Relaxed point defects in PrOs4As12 (Im-3)

Each is one defect in a periodic cell, named by the atoms that it adds and removes. Nearby atoms may have rearranged, and its site needn't be the most stable one. Unless it was free, the lattice is the bulk crystal's, which may come from another functional.

One interstitial H atom (As12HOs4Pr), relaxed in r2SCAN with the lattice free:
18
Lattice="4.2971 4.3015 -4.3015 4.3015 4.2971 4.3015 4.3015 -4.3015 -4.2971" pbc="T T T"
As 8.561 1.269 -5.646
As 5.528 -1.356 -4.32
As 5.567 1.257 -4.323
Pr 4.44 4.117 -4.146
As 8.614 1.26 -3.077
As 9.913 4.291 -3.058
As 7.3 4.294 -3.019
Os 6.415 -2.17 -2.175
Os 10.727 2.146 -2.171
Os 6.45 2.107 -2.136
As 5.509 -0.057 -1.289
As 2.94 -0.003 -1.297
As 4.263 2.991 -1.286
H 7.376 1.181 -1.21
As 7.297 3.048 0.028
As 7.289 5.618 -0.025
As 4.266 3.029 1.327
Os 6.411 2.142 2.141
